Relaxed surfaces of CsScO2 (Pna21)

Miller indices refer to the conventional cell with roughly a = 6.3 Å, b = 8.5 Å, c = 6.3 Å. A slab's termination, or an adsorbate's site, needn't be the most stable one. Unless it was free, the lattice is the bulk crystal's, which may come from another functional.

A (011) slab (12 Cs, 24 O and 12 Sc atoms), relaxed in r2SCAN with the first 16 atoms held:
48
Lattice="6.2694 0 0 0 10.6234 0 0 0 30.2278" pbc="T T F"
Sc 0.253 0.65 13.241
Sc 2.882 5.962 13.241
O 2.108 1.318 13.413
O 1.027 6.63 13.413
O 5.242 2.008 13.914
O 4.162 7.32 13.914
O 3.06 4.325 14.338
O 0.074 9.637 14.338
Sc 3.387 2.379 14.496
Sc 6.017 7.691 14.496
Cs 0.313 4.143 15.699
Cs 2.822 9.454 15.699
O 3.209 1.842 16.392
O 6.195 7.154 16.392
Cs 5.956 0.604 16.987
Cs 3.448 5.916 16.987
Sc 0.233 4.26 8.334
Sc 2.901 9.572 8.334
O 2.005 4.893 8.499
O 1.129 10.205 8.499
O 4.186 0.204 8.943
O 5.219 5.516 8.943
O 0.049 2.619 9.286
O 3.085 7.931 9.286
Sc 6.043 0.66 9.454
Sc 3.362 5.972 9.454
Cs 2.908 2.474 10.472
Cs 0.227 7.785 10.472
O 6.185 0.185 11.336
O 3.219 5.497 11.336
Cs 5.982 4.257 12.013
Cs 3.422 9.569 12.013
Sc 2.86 2.313 18.295
Sc 0.275 7.625 18.295
O 0.985 2.932 18.442
O 2.149 8.244 18.442
O 4.082 3.697 19.011
O 5.322 9.009 19.011
O 3.075 0.706 19.435
O 0.06 6.018 19.435
Sc 5.986 4.023 19.576
Sc 3.418 9.335 19.576
Cs 0.435 0.568 20.682
Cs 2.7 5.88 20.682
O 6.118 3.373 21.364
O 3.286 8.685 21.364
Cs 3.596 2.35 21.898
Cs 5.808 7.661 21.898

A (110) slab (16 Cs, 32 O and 16 Sc atoms), relaxed in r2SCAN:
64
Lattice="6.242 0 0 0 10.6395 0 0 0 36.2704" pbc="T T F"
Cs 3.331 6.325 7.899
O 6.038 6.757 8.463
Cs 0.217 3.986 9.245
Cs 3.228 10.083 9.29
O 3.232 4.353 10.038
Sc 6.114 7.482 10.207
O 0.376 9.448 10.318
O 4.881 1.625 10.852
O 1.806 1.581 11.042
O 4.242 7.255 11.003
Sc 3.341 2.776 11.21
Sc 0.184 0.455 11.345
O 1.141 6.294 11.283
Sc 3.008 5.782 11.443
O 3.328 4.157 12.791
Cs 3.143 9.593 12.898
Cs 0.224 3.316 13.174
O 0.062 0.096 13.287
Cs 6.171 7.142 13.832
O 3 6.726 14.581
Sc 3.288 4.781 14.76
Sc 6.21 10.434 15.24
O 5.028 4.475 15.594
O 4.61 9.339 15.602
O 1.898 3.883 15.82
O 1.498 9.307 15.779
Sc 3.082 8.164 15.986
O 6.135 1.444 16.349
Sc 0.133 3.401 16.575
Cs 3.1 1.065 17.05
Cs 0.039 6.917 17.665
O 3.206 7.499 17.83
O 0.085 4.028 18.44
Cs 3.16 4.609 18.605
Cs 6.222 10.461 19.221
Sc 3.254 8.125 19.695
O 3.014 10.082 19.921
Sc 6.203 3.363 20.284
O 4.619 2.219 20.491
O 5.019 7.644 20.451
O 1.489 2.187 20.669
O 1.907 7.051 20.676
Sc 3.089 1.092 21.031
Sc 0.167 6.745 21.51
O 6.121 4.8 21.69
Cs 3.05 4.384 22.438
O 3.183 0.791 22.983
Cs 3.345 8.21 23.096
Cs 0.022 1.933 23.373
O 0.207 7.369 23.479
Sc 6.129 5.744 24.828
Sc 3.305 0.431 24.926
O 4.262 5.232 24.988
Sc 0.22 8.75 25.061
O 4.927 9.945 25.229
O 1.121 4.271 25.267
O 1.76 9.901 25.418
O 3.497 2.078 25.952
Sc 2.993 4.044 26.063
O 0.111 7.173 26.232
Cs 0.107 1.443 26.981
Cs 3.338 7.54 27.025
O 2.917 4.77 27.807
Cs 0.21 5.201 28.371

A (210) slab (16 Cs, 32 O and 16 Sc atoms), relaxed in r2SCAN with the first 26 atoms held:
64
Lattice="6.242 0 0 0 18.2996 0 0 0 27.638" pbc="T T F"
O 6.048 13.365 11.578
O 5.029 6.537 11.745
O 6.048 3.415 11.87
Cs 6.238 16.432 11.886
O 2.927 8.957 12.035
Cs 3.117 14.239 12.02
O 1.908 5.834 12.16
O 2.927 17.306 12.327
Sc 0.059 5.257 12.56
Cs 3.117 3.03 12.77
Sc 0.059 12.4 13.292
O 1.908 11.7 13.358
O 5.029 10.895 13.493
Sc 3.18 10.196 13.558
Cs 6.238 1.266 14.08
Sc 3.18 17.338 14.29
O 6.048 5.289 14.523
O 5.029 16.761 14.69
Cs 6.238 8.356 14.831
O 6.048 13.638 14.815
O 2.927 0.881 14.98
Cs 3.117 6.163 14.965
O 1.908 16.058 15.105
O 2.927 9.23 15.272
Sc 0.059 15.481 15.505
Cs 3.117 13.254 15.715
Cs 0.007 17.714 8.143
Sc 3.24 15.119 8.643
O 6.078 3.2 8.711
Cs 3.097 3.785 8.733
Cs 6.232 6.101 8.92
O 5.087 14.794 8.926
Cs 3.081 10.735 9.003
O 5.903 11.509 9.078
O 2.77 16.932 9.099
O 2.032 13.775 9.254
O 2.922 6.936 9.365
Sc 0.065 13.269 9.596
Sc 0.045 2.206 10.319
O 5.009 0.624 10.498
O 1.907 1.454 10.461
Sc 3.159 18.266 10.574
Cs 6.222 9.44 11.017
Sc 3.172 7.089 11.257
Sc 6.238 4.37 16.246
Sc 3.125 2.101 16.513
O 4.934 2.946 16.481
O 1.785 3.608 16.455
Cs 0.011 11.372 16.861
Sc 3.171 9.181 17.199
O 5.051 8.701 17.627
O 6.069 15.521 17.555
Cs 3.11 16.754 17.794
O 5.896 5.615 17.85
O 1.906 7.837 17.929
O 2.865 11.02 17.984
O 2.971 1.21 18.204
Cs 6.231 1.156 18.333
Sc 0.077 7.404 18.253
Cs 3.144 4.688 18.713
Sc 0.073 14.381 19.015
O 4.979 13.005 19.206
O 1.881 13.749 19.185
Sc 3.184 12.345 19.285

A (121) slab (16 Cs, 32 O and 16 Sc atoms), relaxed in r2SCAN with the first 28 atoms held:
64
Lattice="8.8469 0 0 -0.0387 12.3353 0 0 0 28.7664" pbc="T T F"
O 3.106 2.011 12.282
Sc 2.02 3.572 12.85
Cs 8.647 6.707 12.779
Cs 6.426 9.821 12.809
Sc 4.242 0.497 12.859
Cs 0.263 0.223 13.086
Cs 6.889 3.337 13.117
Sc 4.58 6.408 13.107
Sc 2.359 9.484 13.098
O 3.15 5.085 13.445
O 3.852 8.226 13.425
O 3.025 11.328 13.372
O 0.842 3.015 14.338
O 5.327 1.019 14.435
O 6.073 6.046 14.355
O 0.928 9.108 14.411
O 7.51 11.174 15.365
Sc 6.463 0.399 15.933
Cs 4.243 3.535 15.861
Cs 2.022 6.648 15.892
Sc 8.646 9.659 15.941
Cs 2.485 0.164 16.199
Sc 0.176 3.236 16.19
Sc 6.802 6.311 16.181
Cs 4.667 9.386 16.169
O 7.592 1.913 16.528
O 8.295 5.054 16.508
O 7.467 8.156 16.455
Cs 5.824 9.9 7.511
O 5.402 0.238 8.567
O 5.063 7.452 8.57
O 7.406 5.075 9.231
Cs 4.792 3.365 9.612
Sc 6.353 6.742 9.746
O 8.163 11.298 9.841
Cs 2.935 12.059 9.804
Sc 6.678 0.323 9.95
Sc 8.513 3.705 9.884
Cs 2.74 6.83 9.954
Sc 0.055 9.579 10.106
O 7.448 2.181 10.291
O 7.66 8.185 10.34
O 1.606 9.393 11.228
O 0.893 4.202 11.293
O 5.291 6.109 11.302
O 5.491 12.241 11.507
O 1.794 2.982 17.285
O 0.953 10.116 17.468
O 5.245 12.195 17.483
O 5.409 5.893 17.563
O 3.264 8.024 18.478
Sc 4.134 6.397 18.895
Cs 6.929 3.301 19.013
Sc 1.99 9.5 19.051
Cs 7.195 9.489 19.13
Sc 4.37 0.1 19.176
Sc 2.222 3.201 19.211
O 3.604 1.761 19.632
O 3.019 5.038 19.572
O 3.159 11.047 19.664
O 0.65 2.996 20.254
O 0.693 8.963 20.321
Cs 0.699 6.143 20.869
Cs 1.153 0.322 21.113

A (011) slab (12 Cs, 24 O and 12 Sc atoms), relaxed in r2SCAN with the first 16 atoms held:
48
Lattice="6.2694 0 0 0 10.6234 0 0 0 30.3296" pbc="T T F"
Cs 0.313 4.143 13.241
Cs 2.822 9.454 13.241
O 3.209 1.842 13.933
O 6.195 7.154 13.933
Cs 5.956 0.604 14.529
Cs 3.448 5.916 14.529
Sc 2.882 2.294 15.833
Sc 0.253 7.606 15.833
O 1.027 2.962 16.006
O 2.108 8.274 16.006
O 4.162 3.652 16.507
O 5.242 8.964 16.507
O 3.06 0.658 16.93
O 0.074 5.97 16.93
Sc 6.017 4.023 17.089
Sc 3.387 9.335 17.089
Cs 2.55 2.664 8.354
Cs 0.585 7.976 8.354
O 0.18 0.091 8.899
O 2.955 5.403 8.899
Cs 5.702 4.504 9.611
Cs 3.702 9.816 9.611
Sc 0.328 0.659 10.728
Sc 2.807 5.97 10.728
O 2.189 1.353 10.942
O 0.945 6.664 10.942
O 5.246 2.053 11.308
O 4.158 7.365 11.308
O 3.1 4.354 11.879
O 0.035 9.666 11.879
Sc 3.436 2.413 12.047
Sc 5.968 7.724 12.047
Cs 0.245 0.522 18.23
Cs 2.89 5.833 18.23
O 0.004 3.444 18.967
O 3.131 8.755 18.967
Cs 3.245 2.372 19.802
Cs 6.159 7.684 19.802
Sc 6.255 4.12 20.799
Sc 3.149 9.431 20.799
O 4.625 5.232 20.986
O 1.56 5.296 21.039
O 4.779 10.544 20.986
O 1.575 10.608 21.039
Sc 0.011 0.661 21.892
Sc 3.123 5.972 21.892
O 6.223 2.543 21.979
O 3.181 7.855 21.979

A (120) slab (12 Cs, 24 O and 12 Sc atoms), relaxed in r2SCAN with the first 16 atoms held:
48
Lattice="6.242 0 0 0 15.2024 0 0 0 26.269" pbc="T T F"
O 1.908 2.575 11.735
O 2.927 7.147 12.294
Sc 0.059 2.338 12.396
Cs 6.238 6.18 12.443
Cs 6.238 10.004 12.408
Sc 0.059 13.747 12.386
O 1.908 13.216 12.846
O 6.048 0.437 12.905
O 2.927 10.215 13.364
O 5.029 12.639 13.423
Cs 3.117 4.472 13.826
Cs 3.117 0.648 13.861
Sc 3.18 8.314 13.873
Sc 3.18 12.108 13.883
O 6.048 3.505 13.975
O 5.029 8.077 14.534
O 1.987 12.633 8.54
Cs 0.128 1.046 8.788
O 2.76 1.982 8.839
Cs 0.128 4.74 8.894
Sc 0.244 12.371 8.944
Sc 0.055 8.591 8.952
O 6.03 10.463 9.267
O 1.79 8.033 9.396
O 5.011 7.477 9.794
O 2.828 5.07 9.914
Sc 3.178 3.111 10.291
Sc 3.149 6.906 10.347
Cs 3.176 10.653 10.251
Cs 3.137 14.636 10.253
O 5.979 13.535 10.407
O 5.098 2.912 10.934
O 1.977 7.74 15.335
Sc 0.028 3.746 15.922
O 2.858 12.319 15.862
Cs 0.055 -0.001 16.018
Sc 0.057 7.541 15.978
Cs 0.016 11.219 16.016
O 5.949 5.582 16.355
O 1.89 3.175 16.475
O 4.911 2.619 16.873
O 2.909 0.189 17.002
Sc 3.176 2.061 17.317
Sc 3.365 13.484 17.325
Cs 3.249 5.912 17.375
O 5.881 8.67 17.43
Cs 3.249 9.606 17.481
O 5.108 13.222 17.729

A (210) slab (16 Cs, 32 O and 16 Sc atoms), relaxed in r2SCAN with the first 27 atoms held:
64
Lattice="6.242 0 0 0 18.2996 0 0 0 28.9477" pbc="T T F"
Cs 6.238 3.413 12.445
Sc 3.18 1.187 12.655
O 6.048 7.437 12.888
O 5.029 0.609 13.055
Cs 6.238 10.504 13.195
O 6.048 15.786 13.18
O 2.927 3.029 13.345
Cs 3.117 8.311 13.329
O 1.908 18.206 13.47
O 2.927 11.378 13.637
Sc 0.059 17.629 13.87
Cs 3.117 15.402 14.08
Sc 0.059 6.472 14.602
O 1.908 5.772 14.667
O 5.029 4.967 14.802
Sc 3.18 4.268 14.868
Cs 6.238 13.637 15.39
Sc 3.18 11.41 15.6
O 6.048 17.661 15.833
O 5.029 10.833 16
Cs 6.238 2.428 16.14
O 6.048 7.71 16.125
Cs 3.117 0.235 16.274
O 2.927 13.253 16.29
O 1.908 10.13 16.415
O 2.927 3.302 16.582
Sc 0.059 9.553 16.815
Cs 3.702 13.97 8.915
Cs 0.102 11.366 9.601
Sc 3.29 9.087 9.928
O 5.664 15.526 9.977
Cs 5.651 0.422 10.059
O 5.134 8.737 10.141
O 2.904 10.962 10.31
O 5.965 5.456 10.443
Cs 3.089 4.613 10.494
O 2.029 7.83 10.554
O 3.014 1.156 10.731
Cs 2.451 16.781 10.706
Sc 0.086 7.222 10.925
O 1.73 13.662 11.469
O 4.859 13.031 11.618
Sc 6.146 14.58 11.584
Sc 3.072 12.273 11.872
Cs 3.134 7.428 16.908
O 1.918 15.989 17.357
Sc 0.111 16.693 17.5
O 5.113 15.18 17.676
Sc 3.209 14.546 17.816
Cs 0.021 5.365 18.328
Sc 3.115 3.391 18.521
O 6.057 9.451 18.84
O 4.871 2.667 18.97
O 6.203 18.017 19.022
Cs 3.136 11.027 19.114
O 3.092 5.338 19.176
O 1.592 2.501 19.342
O 2.825 13.653 19.476
Sc 0 1.483 19.621
Cs 0.206 14.471 20.16
Sc 0.151 8.491 20.396
Sc 3.293 6.528 20.611
O 1.971 7.917 20.643
O 5.102 7.123 20.81

A (101) slab (12 Cs, 24 O and 12 Sc atoms), relaxed in r2SCAN with the first 19 atoms held:
48
Lattice="8.5961 0 0 0 8.8469 0 0 0 29.6002" pbc="T T F"
O 3.897 3.562 12.563
O 6.873 4.956 12.613
O 8.195 7.88 12.668
Sc 1.081 0.163 13.339
Cs 5.351 0.161 13.252
Cs 1.053 4.141 13.694
Sc 5.379 4.228 13.696
O 2.575 7.924 14.063
O 0.401 1.341 14.775
O 6.021 2.735 14.825
O 4.699 5.659 14.88
Cs 7.543 6.786 15.464
Sc 3.217 6.788 15.551
Cs 3.245 1.919 15.905
Sc 7.515 2.006 15.907
O 1.723 5.703 16.274
O 6.873 0.513 17.037
O 3.897 7.966 16.987
O 8.195 3.437 17.092
O 6.44 0.445 8.04
Cs 5.577 3.176 7.975
Cs 0.55 0.523 8.525
O 8.302 3.238 8.667
Sc 1.022 4.448 9.123
Sc 5.354 8.597 9.34
O 2.704 3.623 9.614
O 4.597 1.178 10.425
O 0.501 5.826 10.376
O 6.016 7.177 10.462
Sc 3.193 2.406 11.12
Cs 7.409 2.361 11.282
Cs 3.289 6.309 11.508
Sc 7.55 6.445 11.48
O 1.667 1.399 11.867
Cs 5.363 4.414 17.429
Sc 0.932 4.706 17.833
Sc 5.285 0.009 18.111
Cs 0.959 8.809 18.234
O 4.476 1.695 18.618
O 2.41 4.018 18.911
O 8.381 5.75 19.172
O 5.744 7.52 19.571
Sc 3.774 2.961 19.985
Sc 6.631 5.921 20.044
O 5.327 4.536 20.39
Cs 3.085 6.576 20.502
Cs 0.195 2.898 20.962
O 2.67 2.102 21.205

A (010) slab (8 Cs, 16 O and 8 Sc atoms), relaxed in r2SCAN:
32
Lattice="6.242 0 0 0 6.2694 0 0 0 32.72" pbc="T T F"
O 6.159 5.347 8.483
Cs 3.076 5.976 8.672
Sc 0.1 3.581 8.952
O 1.914 3.151 9.493
O 5.05 3.035 10.307
Cs 0.002 0.388 11.045
Sc 3.193 2.837 10.972
O 2.993 0.965 11.573
O 2.931 4.087 12.489
Sc 3.153 5.965 13.091
Cs 6.225 3.496 13.195
O 4.945 6.168 13.884
O 1.834 0.044 14.525
Sc 0.032 0.253 15.297
Cs 3.096 2.744 15.262
O 6.071 2.125 15.906
O 6.071 5.26 16.814
Sc 0.032 3.387 17.423
Cs 3.096 5.878 17.458
O 1.834 3.179 18.195
O 4.945 3.033 18.836
Cs 6.225 0.362 19.525
Sc 3.153 2.831 19.629
O 2.931 0.952 20.231
O 2.993 4.1 21.147
Cs 0.002 3.522 21.675
Sc 3.193 5.972 21.748
O 5.05 6.17 22.412
O 1.914 0.016 23.227
Sc 0.1 0.446 23.768
Cs 3.076 2.842 24.048
O 6.159 2.212 24.237

A (311) slab (24 Cs, 48 O and 24 Sc atoms), relaxed in r2SCAN with the first 38 atoms held:
96
Lattice="10.6234 0 0 -0.3797 16.3984 0 0 0 27.8803" pbc="T T F"
O 2.962 9.669 11.838
O 3.486 12.842 11.959
Cs 7.56 13.483 11.966
O 4.325 5.078 12.139
Cs 0.475 12.054 12.052
O 5.296 15.584 12.063
Cs 9.454 6.427 12.439
Sc 2.379 5.1 12.502
O 8.274 9.255 12.837
O 7.32 4.266 12.995
Sc 3.938 14.472 12.988
Sc 0.355 15.826 13.001
O 1.842 6.919 13.062
O 2.302 15.554 13.242
Cs 5.916 7.378 13.51
Sc 2.294 8.8 13.486
O 9.918 14.336 13.769
O 0.198 1.11 13.89
Cs 4.272 1.752 13.897
Cs 7.81 0.323 13.983
O 2.008 3.853 13.994
O 0.658 9.745 14.07
Sc 9.335 9.767 14.433
Cs 5.787 11.095 14.37
O 4.606 13.923 14.768
Sc 0.65 2.741 14.919
Sc 7.691 4.094 14.932
O 3.652 8.933 14.926
O 8.798 11.586 14.993
O 9.637 3.823 15.173
Cs 2.248 12.045 15.441
Sc 9.25 13.467 15.417
O 6.63 2.605 15.7
O 7.154 5.778 15.821
Cs 0.604 6.419 15.828
Cs 4.143 4.99 15.914
O 8.964 8.52 15.925
O 7.614 14.412 16.001
Cs 6.136 2.53 8.064
O 0.334 12.541 8.319
Cs 5.508 13.54 8.294
O 1.938 6.855 8.546
Cs 1.615 9.902 8.529
Sc 9.215 12.336 8.737
O 4.887 0.089 9.06
O 9.487 5.805 9.206
O 3.816 11.551 9.229
O 8.371 14.089 9.157
Sc 0.827 5.628 9.285
Sc 7.67 6.357 9.3
Cs 2.274 14.189 9.53
Sc 9.028 15.805 9.718
O 6.53 4.908 9.808
O 7.984 0.618 9.989
Cs 4.148 7.509 10.136
O 8.903 11.038 10.126
O 7.293 7.984 10.188
Cs 2.659 1.691 10.442
Sc 6 0.416 10.562
O 1.381 4.549 10.836
O -0.182 15.979 11.017
Sc 7.644 9.787 11.06
Sc 4.101 11.167 11.075
O 5.47 2.251 11.162
O 6.057 10.837 11.453
Cs 9.554 2.784 11.558
Sc 5.924 4.122 11.563
Cs 2.18 15.876 16.106
Sc 5.702 14.338 16.361
O 1.205 2.256 16.717
Sc 7.582 7.445 16.717
Sc 3.929 8.61 16.9
O -0.011 13.804 16.884
O 5.901 8.307 16.987
O 5.285 16.117 16.968
Sc 5.904 1.658 17.323
O 2.977 6.986 17.744
O 3.513 10.37 17.778
O 4.05 2.105 17.905
O 5.34 13.059 17.9
Cs 8.281 11.869 18.166
Cs 9.371 3.61 18.261
Sc 2.155 2.05 18.373
Cs 8.485 16.15 18.391
Sc 3.823 12.091 18.523
O -0.004 6.171 18.678
Sc 0.72 14.408 18.684
O 1.678 0.038 18.865
O 6.916 1.954 18.91
Sc 1.773 5.842 18.922
O 2.372 13.227 19.132
O 2.093 3.914 19.256
Cs 4.171 15.821 19.657
O 10.027 13.747 19.87
Cs 5.11 3.806 19.982
Cs 0.704 12.054 21.293
